Relaxed surfaces of Ge4Ni17Fe3 (P-62m)

Miller indices refer to the conventional cell with roughly a = 8.7 Å, c = 4.0 Å. A slab's termination, or an adsorbate's site, needn't be the most stable one. Unless it was free, the lattice is the bulk crystal's, which may come from another functional.

A (11-20) slab (9 Fe, 12 Ge and 51 Ni atoms, net moment 50.8 μB), relaxed in r2SCAN with the first 24 atoms held:
72
Lattice="4.0986 0 0 0 14.9991 0 0 0 25.7276" pbc="T T F"
Ni 2.049 2.525 11.4
Ge 2.049 5.042 11.401
Ni 2.049 7.5 11.45
Ge 2.049 9.957 11.401
Ni 2.049 12.474 11.4
Ge 2.049 0 11.474
Ni 0 1.246 12.122
Ni 0 13.753 12.122
Fe 0 3.667 12.195
Ni 0 6.226 12.157
Ni 0 8.773 12.157
Fe 0 11.332 12.195
Ni 2.049 1.271 13.578
Ni 2.049 3.784 13.582
Ni 2.049 6.24 13.625
Ni 2.049 8.759 13.625
Ni 2.049 11.215 13.582
Ni 2.049 13.728 13.578
Fe 0 7.5 14.217
Ge 0 0 14.312
Ni 0 2.52 14.328
Ni 0 5 14.312
Ni 0 9.999 14.312
Ni 0 12.479 14.328
Ge 2.049 2.436 7.111
Ge 2.049 7.5 7.121
Ge 2.049 12.564 7.111
Ni 2.049 4.918 7.202
Ni 2.049 10.081 7.202
Ni 2.049 0 7.253
Ni 0 1.292 7.745
Ni 0 13.707 7.745
Ni 0 6.278 7.774
Ni 0 8.721 7.774
Fe 0 3.825 7.869
Fe 0 11.174 7.869
Ni 2.049 6.243 9.25
Ni 2.049 8.756 9.25
Ni 2.049 1.263 9.304
Ni 2.049 3.715 9.311
Ni 2.049 11.284 9.311
Ni 2.049 13.736 9.304
Fe 0 0 9.831
Ni 0 2.495 9.973
Ni 0 4.996 9.967
Ge 0 7.5 9.987
Ni 0 10.003 9.967
Ni 0 12.504 9.973
Ge 2.049 2.46 15.736
Ni 2.049 4.964 15.749
Ni 2.049 10.035 15.749
Ge 2.049 12.539 15.736
Ni 2.049 0 15.784
Ge 2.049 7.5 15.808
Ni 0 6.263 16.432
Ni 0 8.736 16.432
Ni 0 1.273 16.492
Fe 0 3.83 16.516
Fe 0 11.169 16.516
Ni 0 13.726 16.492
Ni 2.049 6.249 17.933
Ni 2.049 8.75 17.933
Ni 2.049 1.274 17.955
Ni 2.049 3.746 17.993
Ni 2.049 11.253 17.993
Ni 2.049 13.725 17.955
Fe 0 0 18.521
Ni 0 2.507 18.545
Ni 0 5.011 18.531
Ni 0 9.988 18.531
Ni 0 12.492 18.545
Ge 0 7.5 18.592

A (0001) slab (9 Fe, 12 Ge and 51 Ni atoms, net moment 49.2 μB), relaxed in r2SCAN with the first 24 atoms held:
72
Lattice="8.6597 0 0 -4.3299 7.4995 0 0 0 24.3865" pbc="T T F"
Ni 1.468 0 11.169
Ge 5.822 0 11.169
Ni -0.734 1.271 11.169
Ni 3.643 1.26 11.169
Ge 1.419 2.457 11.169
Ni 5.748 2.525 11.169
Ni 3.599 3.715 11.169
Ni -0.73 3.784 11.169
Ge -2.911 5.042 11.169
Ni 1.418 4.975 11.169
Ni -0.687 6.24 11.169
Ni 3.596 6.229 11.169
Ge 0 0 13.218
Fe 4.235 0 13.218
Ni 6.469 1.246 13.218
Ni 2.175 1.274 13.218
Ni 0.016 2.52 13.218
Ni 4.33 2.5 13.218
Fe -2.117 3.667 13.218
Fe 2.213 3.832 13.218
Ni 0 5 13.218
Ni 4.346 4.979 13.218
Ni -2.155 6.226 13.218
Ni 2.14 6.253 13.218
Ge 5.822 0 6.953
Ge 1.419 2.458 6.953
Ge -2.911 5.042 6.953
Ni 3.647 1.238 7.12
Ni 5.764 2.54 7.12
Ni 3.578 3.722 7.12
Ni -0.751 3.778 7.12
Ni 1.434 4.96 7.12
Ni -0.683 6.261 7.12
Ni 1.458 0 7.153
Ni -0.729 1.263 7.153
Ni 3.601 6.237 7.153
Ge 0 0 9.149
Fe 4.253 0 9.111
Ni 6.465 1.245 9.123
Ni 2.175 1.278 9.123
Ni 0.019 2.523 9.123
Ni 4.33 2.5 9.103
Fe -2.126 3.683 9.111
Fe 2.204 3.817 9.111
Ni 0 5 9.103
Ni 4.349 4.976 9.123
Ni -2.154 6.221 9.123
Ni 2.135 6.255 9.123
Ni 1.463 0 15.227
Ge 5.815 0 15.246
Ni -0.732 1.267 15.227
Ge 1.423 2.464 15.246
Ge -2.907 5.036 15.246
Ni 3.598 6.232 15.227
Ni 3.661 1.247 15.295
Ni 5.749 2.547 15.295
Ni 3.579 3.706 15.295
Ni -0.751 3.794 15.295
Ni 1.42 4.952 15.295
Ni -0.669 6.253 15.295
Ni 6.482 1.242 17.232
Ni 2.165 1.265 17.232
Ni 0.013 2.507 17.232
Ni 4.343 4.993 17.232
Ni -2.165 6.235 17.232
Ni 2.152 6.257 17.232
Ni 4.33 2.5 17.287
Ni 0 5 17.287
Ge 0 0 17.39
Fe 4.283 0 17.402
Fe -2.141 3.709 17.402
Fe 2.188 3.791 17.402

A (21-30) slab (12 Fe, 16 Ge and 68 Ni atoms, net moment 68.6 μB), relaxed in r2SCAN with the first 44 atoms held:
96
Lattice="4.0986 0 0 0 22.9114 0 0 0 27.3634" pbc="T T F"
Ge 2.049 1.1 11.346
Ni 2.049 12.511 11.296
Ge 0 16.365 11.298
Fe 0 4.838 11.36
Ni 0 2.447 11.746
Ni 2.049 10.108 11.802
Ni 0 13.894 11.79
Ni 2.049 21.518 11.75
Ni 0 -0.001 12.217
Ni 0 11.456 12.243
Ge 2.049 19.047 12.227
Ni 2.049 7.634 12.278
Fe 0 8.983 12.622
Ni 2.049 5.215 12.7
Ni 2.049 16.643 12.739
Fe 0 20.547 12.746
Ni 2.049 2.746 13.172
Ni 0 6.546 13.188
Ge 2.049 14.22 13.156
Ni 0 18.027 13.193
Ni 2.049 11.748 13.63
Ni 2.049 0.25 13.652
Ni 0 4.114 13.672
Ni 0 15.525 13.674
Ge 0 1.637 14.133
Ni 2.049 20.694 14.13
Ge 2.049 9.283 14.181
Fe 0 13.02 14.195
Ni 2.049 6.79 14.585
Ni 0 10.629 14.581
Ni 2.049 18.291 14.637
Ni 0 22.076 14.624
Ge 2.049 4.318 15.061
Ni 0 8.181 15.052
Ni 2.049 15.817 15.113
Ni 0 19.638 15.077
Ni 2.049 13.397 15.535
Fe 0 17.166 15.456
Ni 2.049 1.914 15.574
Fe 0 5.818 15.581
Ni 0 3.298 16.027
Ni 2.049 10.929 16.006
Ni 0 14.729 16.022
Ge 2.049 22.403 15.99
Ni 2.049 0.22 7.293
Ge 2.049 20.703 7.503
Ni 0 1.396 7.659
Ni 0 21.887 7.955
Ni 2.049 18.314 8.072
Ge 2.049 15.794 8.48
Fe 0 19.504 8.531
Ni 0 17.1 8.906
Ni 2.049 1.939 8.983
Ni 2.049 13.292 9.023
Ge 2.049 10.831 9.412
Ni 0 14.714 9.374
Ni 0 3.126 9.46
Ni 2.049 22.32 9.463
Fe 0 0.715 9.806
Fe 0 12.343 9.911
Ni 2.049 19.919 9.919
Ni 2.049 8.485 10.025
Ge 2.049 6.09 10.328
Ni 0 9.84 10.289
Ni 2.049 17.44 10.336
Ni 0 21.229 10.367
Ni 2.049 3.66 10.736
Ni 0 7.324 10.78
Ni 2.049 14.977 10.817
Ni 0 18.792 10.819
Ni 0 0.808 16.509
Ni 2.049 8.445 16.494
Ni 2.049 19.969 16.475
Ni 0 12.213 16.654
Ge 0 9.765 16.913
Ni 2.049 6.012 17.033
Ge 2.049 17.532 17.007
Fe 0 21.225 17.019
Ni 0 7.356 17.347
Ni 2.049 15.075 17.363
Ni 0 18.828 17.399
Ni 2.049 3.587 17.46
Ni 0 4.9 17.816
Ge 2.049 12.597 17.849
Ni 2.049 1.098 17.944
Ni 0 16.409 17.866
Fe 0 2.449 18.267
Fe 0 14.043 18.378
Ni 2.049 21.603 18.45
Ni 0 0.008 18.764
Ni 2.049 19.164 18.869
Ni 0 20.482 19.226
Ni 2.049 16.741 19.333
Ni 2.049 14.307 19.609
Ge 0 18.088 19.758
Ni 0 15.626 20.095

A (10-10) slab (6 Fe, 8 Ge and 34 Ni atoms, net moment 33.6 μB), relaxed in r2SCAN with the first 20 atoms held:
48
Lattice="4.0986 0 0 0 8.6597 0 0 0 29.1664" pbc="T T F"
Ni 0 2.155 12.049
Ni 2.049 0.687 12.064
Ni 2.049 5.064 12.052
Ni 0 6.52 12.077
Fe 0 0.095 13.323
Ni 2.049 2.862 13.323
Ge 0 4.33 13.323
Ge 2.049 7.167 13.323
Ni 2.049 0.687 14.583
Ni 0 2.155 14.597
Ni 2.049 5.064 14.594
Ni 0 6.52 14.57
Ni 0 0 15.823
Ge 2.049 2.911 15.781
Ni 0 4.314 15.843
Ni 2.049 7.242 15.848
Ni 2.049 0.73 17.038
Fe 0 6.447 16.99
Ni 2.049 5.06 17.108
Fe 0 2.117 17.155
Ni 2.049 0.8 7.3
Ni 0 2.031 7.259
Ni 2.049 2.953 8.338
Ge 2.049 7.244 8.26
Ni 0 8.509 8.334
Ni 0 4.23 8.404
Fe 0 2.072 9.523
Ni 2.049 5.124 9.458
Ni 2.049 0.731 9.635
Fe 0 6.436 9.622
Ni 0 4.329 10.794
Ni 2.049 7.238 10.811
Ni 0 8.638 10.834
Ge 2.049 2.94 10.862
Ni 0 0.024 18.324
Ni 2.049 2.887 18.322
Ni 0 4.289 18.318
Ge 2.049 7.301 18.341
Ni 2.049 5.064 19.479
Ni 0 6.482 19.486
Ni 2.049 0.769 19.648
Ni 0 2.179 19.74
Ge 2.049 2.91 20.784
Fe 0 4.437 20.771
Ni 2.049 7.236 20.791
Ge 0 8.611 20.779
Ni 2.049 5.062 21.874
Ni 0 6.464 21.89
